Relaxed structures: Fd-3m TiW(100) [bcc (100)] on Cmcm Zr3AlN(010)

6 cells of TiW(100) on 4 of Zr3AlN(010), with [011] along [001]; the film is strained by +0.2% and −0.1% in the plane and +0.0% along its normal. The learned potential PET-MAD placed the film on the substrate, for up to three pairs of terminations. DFT then relaxed up to 6 Å on each side of the interface, with the rest of the substrate held and the rest of the film rigid, and the same atoms of each slab alone.

The interface (16 Al, 16 N, 48 Ti, 48 W and 48 Zr atoms), relaxed in r2SCAN+rVV10:
176
Lattice="0 8.9826 0 -13.4446 0 0 0 0 38.4" pbc="T T F"
Al -11.764 6.731 7.598
Al -8.403 6.731 7.598
Al -5.042 6.731 7.598
Al -1.681 6.731 7.598
Al -10.086 2.246 7.769
Al -6.725 2.246 7.769
Al -3.364 2.246 7.769
Al -0.003 2.246 7.769
Zr -10.086 4.887 9.046
Zr -6.724 4.887 9.046
Zr -3.363 4.887 9.046
Zr -0.002 4.887 9.046
Zr -10.084 8.582 9.042
Zr -6.723 8.582 9.042
Zr -3.362 8.582 9.042
Zr -0.001 8.582 9.042
Zr -11.765 2.244 10.033
Zr -8.404 2.244 10.033
Zr -5.043 2.244 10.033
Zr -1.682 2.244 10.033
N -11.767 4.5 10.503
N -8.406 4.5 10.503
N -5.045 4.5 10.503
N -1.684 4.5 10.503
N -11.765 8.968 10.499
N -8.404 8.968 10.499
N -5.043 8.968 10.499
N -1.682 8.968 10.499
Zr -11.763 6.735 11.036
Zr -8.402 6.735 11.036
Zr -5.041 6.735 11.036
Zr -1.68 6.735 11.036
Zr -10.083 0.373 11.969
Zr -6.722 0.373 11.969
Zr -3.361 0.373 11.969
Zr 0.001 0.373 11.969
Zr -10.084 4.118 11.972
Zr -6.723 4.118 11.972
Zr -3.362 4.118 11.972
Zr -0.001 4.118 11.972
Al -10.082 6.738 13.34
Al -6.692 6.738 13.341
Al -0.028 6.738 13.341
Al -11.801 2.245 13.371
Al -8.364 2.245 13.371
Al -5.017 2.244 13.401
Al -1.705 2.245 13.401
Al -3.36 6.738 13.351
Zr -11.784 4.885 14.765
Zr -8.381 4.885 14.767
Zr -11.783 8.589 14.765
Zr -8.38 8.59 14.767
Zr -5.036 4.912 14.869
Zr -1.684 4.912 14.868
Zr -5.036 8.562 14.869
Zr -1.684 8.562 14.868
Zr -10.081 2.246 15.582
Zr -6.665 2.246 15.67
Zr -3.36 2.246 15.705
Zr -0.055 2.246 15.668
N -10.082 0.007 16.199
N -10.082 4.486 16.199
N -13.426 0.005 16.252
N -6.738 0.005 16.254
N -3.359 0.021 16.326
N -13.426 4.487 16.252
N -6.738 4.487 16.254
N -3.359 4.471 16.327
Zr -10.083 6.737 16.709
Zr -13.281 6.737 16.959
Zr -6.883 6.737 16.963
Zr -3.358 6.737 17.046
Zr -11.742 0.621 17.627
Zr -8.422 0.62 17.63
Zr -11.741 3.872 17.627
Zr -8.422 3.872 17.63
Zr -5.082 0.412 17.798
Zr -1.635 0.414 17.797
Zr -5.082 4.08 17.799
Zr -1.634 4.078 17.797
Ti -5.45 6.737 19.53
Ti -1.256 6.737 19.531
Ti -10.08 2.248 19.721
Ti -6.238 2.246 19.67
Ti -0.472 2.246 19.67
Ti -10.072 6.737 19.658
W -12.441 5.002 19.842
W -7.708 5.003 19.843
W -12.441 8.471 19.841
W -7.708 8.47 19.842
W -3.352 4.972 19.919
W -3.352 8.503 19.919
Ti -3.354 2.245 20.549
Ti -12.229 2.246 21.228
Ti -7.922 2.246 21.226
W -5.575 4.51 21.281
W -1.129 4.51 21.281
W -10.074 4.551 21.284
W -10.074 8.924 21.283
W -5.575 8.965 21.281
W -1.129 8.964 21.281
Ti -12.364 6.737 21.496
Ti -7.782 6.737 21.497
Ti -3.351 6.737 21.6
Ti -3.351 0.261 22.814
W -10.074 2.246 22.828
W -5.573 2.246 22.808
W -1.13 2.246 22.808
Ti -3.351 4.23 22.814
Ti -12.323 0.083 22.898
Ti -7.824 0.084 22.898
Ti -12.323 4.409 22.898
Ti -7.824 4.408 22.899
W -10.073 6.738 22.924
W -5.586 6.737 22.988
W -1.116 6.737 22.988
Ti -10.073 0.024 24.467
Ti -5.591 0.049 24.474
Ti -1.111 0.049 24.474
W -12.312 2.246 24.489
W -7.836 2.246 24.489
W -3.351 2.246 24.535
Ti -5.591 4.442 24.474
Ti -1.111 4.442 24.474
Ti -10.073 4.468 24.467
W -12.318 6.737 24.512
W -7.829 6.737 24.513
W -3.351 6.737 24.52
W -12.314 0 26.058
W -7.833 0 26.058
W -3.351 0 26.058
Ti -10.074 2.245 26.058
Ti -5.592 2.245 26.058
Ti -1.111 2.245 26.058
W -12.314 4.491 26.058
W -7.833 4.491 26.058
W -3.351 4.491 26.058
Ti -10.074 6.737 26.058
Ti -5.592 6.737 26.058
Ti -1.111 6.737 26.058
W -10.075 4.49 27.627
W -5.593 4.49 27.627
W -1.111 4.49 27.627
W -10.075 8.981 27.627
W -5.593 8.981 27.627
W -1.111 8.981 27.627
Ti -12.314 2.244 27.664
Ti -7.833 2.244 27.664
Ti -3.351 2.244 27.664
Ti -12.314 6.736 27.664
Ti -7.833 6.736 27.664
Ti -3.351 6.736 27.664
W -10.073 2.243 29.234
W -5.592 2.243 29.234
W -1.11 2.243 29.234
W -10.073 6.734 29.234
W -5.592 6.734 29.234
W -1.11 6.734 29.234
Ti -12.315 4.487 29.253
Ti -7.834 4.487 29.253
Ti -3.352 4.487 29.253
Ti -12.315 8.978 29.253
Ti -7.834 8.978 29.253
Ti -3.352 8.978 29.253
W -12.308 2.241 30.583
W -7.827 2.241 30.583
W -3.345 2.241 30.583
W -12.308 6.732 30.583
W -7.827 6.732 30.583
W -3.345 6.732 30.583
Ti -10.081 0.004 30.83
Ti -5.599 0.004 30.83
Ti -1.117 0.004 30.83
Ti -10.081 4.495 30.83
Ti -5.599 4.495 30.83
Ti -1.117 4.495 30.83

The strained slab of Fd-3m TiW(100) [bcc (100)] alone (48 Ti and 48 W atoms), relaxed in r2SCAN+rVV10:
96
Lattice="0 8.9826 0 -13.4446 0 0 0 0 25.6" pbc="T T F"
Ti -10.064 2.249 7.316
Ti -5.583 2.249 7.316
Ti -1.101 2.249 7.316
Ti -10.064 6.74 7.316
Ti -5.583 6.74 7.316
Ti -1.101 6.74 7.316
W -12.304 0.003 7.562
W -7.823 0.003 7.563
W -3.341 0.003 7.562
W -12.304 4.494 7.562
W -7.822 4.494 7.562
W -3.341 4.494 7.563
Ti -12.304 2.248 8.805
Ti -7.823 2.248 8.805
Ti -3.341 2.249 8.805
Ti -12.304 6.74 8.805
Ti -7.823 6.74 8.805
Ti -3.341 6.74 8.805
W -10.064 0.003 8.872
W -5.582 0.003 8.871
W -1.101 0.003 8.871
W -10.064 4.494 8.871
W -5.582 4.494 8.872
W -1.101 4.494 8.872
Ti -12.305 0.003 10.404
Ti -7.823 0.003 10.404
Ti -3.342 0.003 10.404
W -10.064 2.249 10.425
W -5.582 2.249 10.425
W -1.101 2.249 10.425
Ti -12.305 4.494 10.404
Ti -7.823 4.494 10.404
Ti -3.342 4.494 10.404
W -10.064 6.74 10.425
W -5.582 6.74 10.425
W -1.101 6.74 10.425
Ti -10.064 0.003 12.036
Ti -5.582 0.003 12.036
Ti -1.1 0.003 12.036
W -12.304 2.249 12.038
W -7.822 2.249 12.038
W -3.341 2.249 12.038
Ti -10.064 4.495 12.036
Ti -5.582 4.495 12.036
Ti -1.1 4.495 12.036
W -12.304 6.74 12.038
W -7.822 6.74 12.038
W -3.341 6.74 12.038
W -12.304 0.003 13.586
W -7.823 0.003 13.586
W -3.341 0.003 13.586
Ti -10.063 2.249 13.586
Ti -5.582 2.249 13.586
Ti -1.1 2.249 13.586
W -12.304 4.495 13.586
W -7.823 4.495 13.586
W -3.341 4.495 13.586
Ti -10.063 6.74 13.586
Ti -5.582 6.74 13.586
Ti -1.1 6.74 13.586
W -10.064 0.002 15.155
W -5.583 0.002 15.155
W -1.101 0.002 15.155
Ti -12.304 2.248 15.192
Ti -7.822 2.248 15.192
Ti -3.341 2.248 15.192
W -10.064 4.493 15.155
W -5.583 4.493 15.155
W -1.101 4.493 15.155
Ti -12.304 6.739 15.192
Ti -7.822 6.739 15.192
Ti -3.341 6.739 15.192
W -10.063 2.246 16.763
W -5.581 2.246 16.763
W -1.1 2.246 16.763
Ti -12.305 4.49 16.781
Ti -7.823 4.49 16.781
Ti -3.342 4.49 16.781
W -10.063 6.738 16.763
W -5.581 6.738 16.763
W -1.1 6.738 16.763
Ti -12.305 8.982 16.781
Ti -7.823 8.982 16.781
Ti -3.342 8.982 16.781
W -12.298 2.244 18.111
W -7.816 2.244 18.111
W -3.335 2.244 18.111
W -12.298 6.735 18.111
W -7.816 6.735 18.111
W -3.335 6.735 18.111
Ti -10.07 0.007 18.358
Ti -5.589 0.007 18.358
Ti -1.107 0.007 18.358
Ti -10.07 4.498 18.358
Ti -5.589 4.498 18.358
Ti -1.107 4.498 18.358

The interface (16 Al, 16 N, 48 Ti, 48 W and 48 Zr atoms), relaxed in r2SCAN+rVV10:
176
Lattice="0 8.9826 0 -13.4446 0 0 0 0 35.84" pbc="T T F"
Zr -11.765 5.086 6.605
Zr -8.404 5.086 6.605
Zr -5.043 5.086 6.605
Zr -1.681 5.086 6.605
Zr -11.762 8.388 6.607
Zr -8.401 8.388 6.607
Zr -5.04 8.388 6.607
Zr -1.679 8.388 6.607
Zr -10.083 2.245 7.452
Zr -6.722 2.245 7.452
Zr -3.361 2.245 7.452
Zr 0 2.245 7.452
N -10.085 4.558 7.941
N -6.723 4.558 7.941
N -3.362 4.558 7.941
N -0.001 4.558 7.941
N -13.443 8.918 7.94
N -10.082 8.918 7.94
N -6.721 8.918 7.94
N -3.36 8.918 7.94
Zr -13.442 6.738 8.655
Zr -10.081 6.738 8.655
Zr -6.72 6.738 8.655
Zr -3.358 6.738 8.655
Zr -11.762 0.404 9.417
Zr -8.4 0.404 9.417
Zr -5.039 0.404 9.417
Zr -1.678 0.404 9.417
Zr -11.764 4.088 9.415
Zr -8.402 4.088 9.415
Zr -5.041 4.088 9.415
Zr -1.68 4.088 9.415
Al -13.443 2.247 10.867
Al -10.082 2.247 10.867
Al -6.721 2.247 10.867
Al -3.36 2.247 10.867
Al -11.762 6.736 10.908
Al -8.401 6.736 10.908
Al -5.039 6.736 10.908
Al -1.678 6.736 10.908
Zr -10.082 4.88 12.202
Zr -10.082 8.597 12.194
Zr -6.708 4.837 12.264
Zr -3.361 4.804 12.273
Zr -0.013 4.837 12.264
Zr -6.706 8.633 12.266
Zr -0.015 8.633 12.265
Zr -3.361 8.664 12.326
Zr -5.066 2.213 13.247
Zr -1.655 2.213 13.248
Zr -11.762 2.264 13.192
Zr -8.405 2.264 13.192
N -5.057 4.437 13.749
N -1.665 4.437 13.749
N -11.797 4.549 13.679
N -8.37 4.549 13.68
N -11.804 8.966 13.664
N -8.364 8.965 13.664
N -5.031 0.022 13.809
N -1.69 0.021 13.809
Zr -5.015 6.716 14.081
Zr -1.709 6.716 14.083
Zr -11.834 6.767 14.22
Zr -8.331 6.767 14.225
Zr -10.085 0.235 14.983
Zr -10.084 4.371 15.022
Zr -3.361 3.859 15.202
Zr -13.394 0.403 15.258
Zr -6.775 0.405 15.256
Zr -13.397 4.239 15.28
Zr -6.77 4.235 15.277
Zr -3.361 0.309 15.486
Al -11.386 2.286 16.225
Al -8.79 2.284 16.229
Al -3.366 6.31 16.268
Al -10.09 6.829 16.61
Al -5.344 2.341 16.682
Al -1.378 2.343 16.685
Al -5.798 7.052 16.759
Al -0.939 7.055 16.762
Ti -10.095 0.382 17.948
Ti -10.092 4.39 17.95
Ti -5.131 4.698 18.014
Ti -1.605 4.701 18.014
W -12.251 7.038 18.205
W -7.93 7.039 18.205
Ti -5.614 0.289 18.305
Ti -1.125 0.288 18.307
W -12.566 2.484 18.404
W -7.603 2.487 18.401
W -3.364 2.602 18.373
W -3.369 7.197 18.586
Ti -12.367 4.77 19.625
Ti -7.814 4.77 19.625
W -10.091 6.962 19.623
Ti -12.285 0.25 19.759
Ti -7.9 0.252 19.756
W -10.09 2.489 19.766
W -5.688 7.014 19.765
W -1.05 7.013 19.765
Ti -3.37 0.35 19.934
W -5.538 2.544 19.851
W -1.195 2.543 19.851
Ti -3.369 4.868 19.96
W -10.091 0.294 21.314
Ti -12.359 2.543 21.308
Ti -7.823 2.545 21.307
W -10.091 4.74 21.272
Ti -12.284 6.991 21.264
Ti -7.899 6.993 21.262
W -5.64 0.261 21.408
W -1.098 0.261 21.408
Ti -3.367 2.542 21.438
W -5.647 4.802 21.371
W -1.091 4.801 21.37
Ti -3.369 7.07 21.392
W -12.318 0.275 22.945
W -7.865 0.275 22.945
Ti -10.091 2.54 22.908
W -12.314 4.777 22.926
W -7.87 4.777 22.926
Ti -10.092 6.996 22.89
W -3.37 0.291 23.001
Ti -5.627 2.538 22.977
Ti -1.111 2.539 22.978
W -3.37 4.786 22.978
Ti -5.644 7.018 22.954
Ti -1.095 7.017 22.955
Ti -10.092 0.28 24.514
Ti -5.611 0.28 24.514
Ti -1.129 0.28 24.514
W -12.333 2.526 24.514
W -7.851 2.526 24.514
W -3.37 2.526 24.514
Ti -10.092 4.771 24.514
Ti -5.611 4.771 24.514
Ti -1.129 4.771 24.514
W -12.333 7.017 24.514
W -7.851 7.017 24.514
W -3.37 7.017 24.514
Ti -12.333 0.279 26.12
Ti -7.851 0.279 26.12
Ti -3.37 0.279 26.12
W -10.093 2.524 26.083
W -5.612 2.524 26.083
W -1.13 2.524 26.083
Ti -12.333 4.77 26.12
Ti -7.851 4.77 26.12
Ti -3.37 4.77 26.12
W -10.093 7.016 26.083
W -5.612 7.016 26.083
W -1.13 7.016 26.083
W -10.092 0.278 27.691
W -5.61 0.278 27.691
W -1.129 0.278 27.691
Ti -12.334 2.522 27.71
Ti -7.852 2.522 27.71
Ti -3.37 2.522 27.71
W -10.092 4.769 27.691
W -5.61 4.769 27.691
W -1.129 4.769 27.691
Ti -12.334 7.013 27.71
Ti -7.852 7.013 27.71
Ti -3.37 7.013 27.71
W -12.327 0.275 29.039
W -7.845 0.275 29.039
W -3.364 0.275 29.039
W -12.327 4.767 29.039
W -7.845 4.767 29.039
W -3.364 4.767 29.039
Ti -10.099 2.53 29.286
Ti -5.618 2.53 29.286
Ti -1.136 2.53 29.286
Ti -10.099 7.021 29.286
Ti -5.618 7.021 29.286
Ti -1.136 7.021 29.286

The interface (16 Al, 16 N, 48 Ti, 48 W and 48 Zr atoms), relaxed in r2SCAN+rVV10:
176
Lattice="0 8.9826 0 -13.4446 0 0 0 0 38.4" pbc="T T F"
Al -11.764 6.735 7.346
Al -8.403 6.735 7.346
Al -5.042 6.735 7.346
Al -1.68 6.735 7.346
Zr -10.087 4.944 8.912
Zr -6.725 4.944 8.912
Zr -3.364 4.944 8.912
Zr -0.003 4.944 8.912
Zr -10.085 8.534 8.908
Zr -6.724 8.534 8.908
Zr -3.363 8.534 8.908
Zr -0.001 8.534 8.908
Zr -11.767 2.246 9.887
Zr -8.406 2.246 9.887
Zr -5.045 2.246 9.887
Zr -1.683 2.246 9.887
N -11.767 4.509 10.339
N -8.406 4.509 10.339
N -5.045 4.509 10.339
N -1.684 4.509 10.339
N -11.767 8.962 10.338
N -8.406 8.962 10.338
N -5.045 8.962 10.338
N -1.684 8.962 10.338
Zr -11.763 6.735 10.906
Zr -8.402 6.735 10.906
Zr -5.04 6.735 10.906
Zr -1.679 6.735 10.906
Zr -10.084 0.385 11.8
Zr -6.723 0.385 11.8
Zr -3.361 0.385 11.8
Zr 0 0.385 11.8
Zr -10.084 4.105 11.801
Zr -6.723 4.105 11.801
Zr -3.361 4.105 11.801
Zr 0 4.105 11.801
Al -10.084 6.737 13.191
Al -6.722 6.737 13.191
Al -3.361 6.737 13.191
Al 0 6.737 13.191
Al -11.764 2.246 13.259
Al -8.403 2.246 13.259
Al -5.042 2.246 13.259
Al -1.681 2.246 13.259
Zr -11.765 4.845 14.537
Zr -11.765 8.63 14.537
Zr -8.342 4.865 14.64
Zr -1.744 4.865 14.641
Zr -8.342 8.61 14.64
Zr -1.744 8.61 14.641
Zr -5.043 4.922 14.78
Zr -5.043 8.553 14.781
Zr -13.38 2.246 15.521
Zr -10.15 2.246 15.519
Zr -6.708 2.246 15.635
Zr -3.378 2.246 15.636
N -13.433 4.52 15.992
N -10.097 4.521 15.991
N -13.434 8.955 15.992
N -10.097 8.955 15.991
N -6.73 4.506 16.192
N -3.356 4.506 16.192
N -6.73 8.97 16.192
N -3.356 8.969 16.192
Zr -9.911 6.738 16.38
Zr -0.175 6.738 16.382
Zr -6.796 6.738 16.962
Zr -3.291 6.738 16.964
Zr -11.765 4.741 17.521
Zr -11.765 8.735 17.522
Zr -8.527 0.34 17.595
Zr -1.559 0.34 17.597
Zr -8.528 4.153 17.595
Zr -1.559 4.153 17.597
Zr -5.044 0.389 17.763
Zr -5.044 4.104 17.763
Al -10.584 2.247 18.349
Al -12.95 2.247 18.353
Al -6.973 2.247 18.811
Al -3.118 2.247 18.81
Ti -9.052 6.739 19.444
Ti -1.042 6.738 19.445
Ti -5.046 6.739 19.677
W -7.201 4.596 20.123
W -2.894 4.596 20.123
W -7.201 8.882 20.123
W -2.894 8.882 20.123
W -11.77 0.257 20.157
W -11.77 4.238 20.158
Ti -9.172 2.248 20.368
Ti -0.923 2.248 20.369
Ti -5.045 2.248 20.464
Ti -11.77 6.739 21.013
W -9.486 4.575 21.544
W -0.61 4.575 21.544
W -9.486 8.904 21.544
W -0.61 8.903 21.544
Ti -11.77 2.248 21.556
W -5.048 4.588 21.627
Ti -7.251 6.739 21.609
Ti -2.845 6.739 21.609
W -5.048 8.891 21.627
Ti -7.223 2.248 21.766
Ti -2.872 2.248 21.766
Ti -11.771 4.557 23.043
Ti -11.771 8.922 23.043
W -9.569 6.739 23.071
W -0.527 6.739 23.072
W -9.528 2.248 23.213
W -0.568 2.248 23.214
Ti -7.29 4.516 23.202
Ti -2.807 4.516 23.202
W -5.048 6.739 23.205
Ti -7.29 8.963 23.202
Ti -2.807 8.963 23.202
W -5.048 2.248 23.29
Ti -9.553 4.531 24.736
Ti -0.544 4.531 24.736
W -11.771 6.739 24.716
Ti -9.553 8.948 24.736
Ti -0.544 8.948 24.736
W -11.771 2.248 24.757
W -7.314 2.248 24.819
W -2.783 2.248 24.819
Ti -5.048 4.524 24.805
W -7.302 6.739 24.763
W -2.795 6.739 24.763
Ti -5.048 8.954 24.805
W -11.771 0.002 26.327
W -7.29 0.002 26.327
W -2.808 0.002 26.327
Ti -9.53 2.248 26.327
Ti -5.049 2.248 26.327
Ti -0.567 2.248 26.327
W -11.771 4.493 26.327
W -7.29 4.493 26.327
W -2.808 4.493 26.327
Ti -9.53 6.739 26.327
Ti -5.049 6.739 26.327
Ti -0.567 6.739 26.327
W -9.531 0 27.896
W -5.05 0 27.896
W -0.568 0 27.896
Ti -11.771 2.246 27.933
Ti -7.289 2.246 27.933
Ti -2.808 2.246 27.933
W -9.531 4.492 27.896
W -5.05 4.492 27.896
W -0.568 4.492 27.896
Ti -11.771 6.738 27.933
Ti -7.289 6.738 27.933
Ti -2.808 6.738 27.933
W -9.53 2.245 29.504
W -5.048 2.245 29.504
W -0.567 2.245 29.504
Ti -11.772 4.489 29.523
Ti -7.29 4.489 29.523
Ti -2.809 4.489 29.523
W -9.53 6.737 29.504
W -5.048 6.737 29.504
W -0.567 6.737 29.504
Ti -11.772 8.981 29.523
Ti -7.29 8.981 29.523
Ti -2.809 8.981 29.523
W -11.765 2.243 30.853
W -7.284 2.243 30.853
W -2.802 2.243 30.853
W -11.765 6.734 30.853
W -7.284 6.734 30.853
W -2.802 6.734 30.853
Ti -9.537 0.006 31.099
Ti -5.056 0.006 31.099
Ti -0.574 0.006 31.099
Ti -9.537 4.497 31.099
Ti -5.056 4.497 31.099
Ti -0.574 4.497 31.099
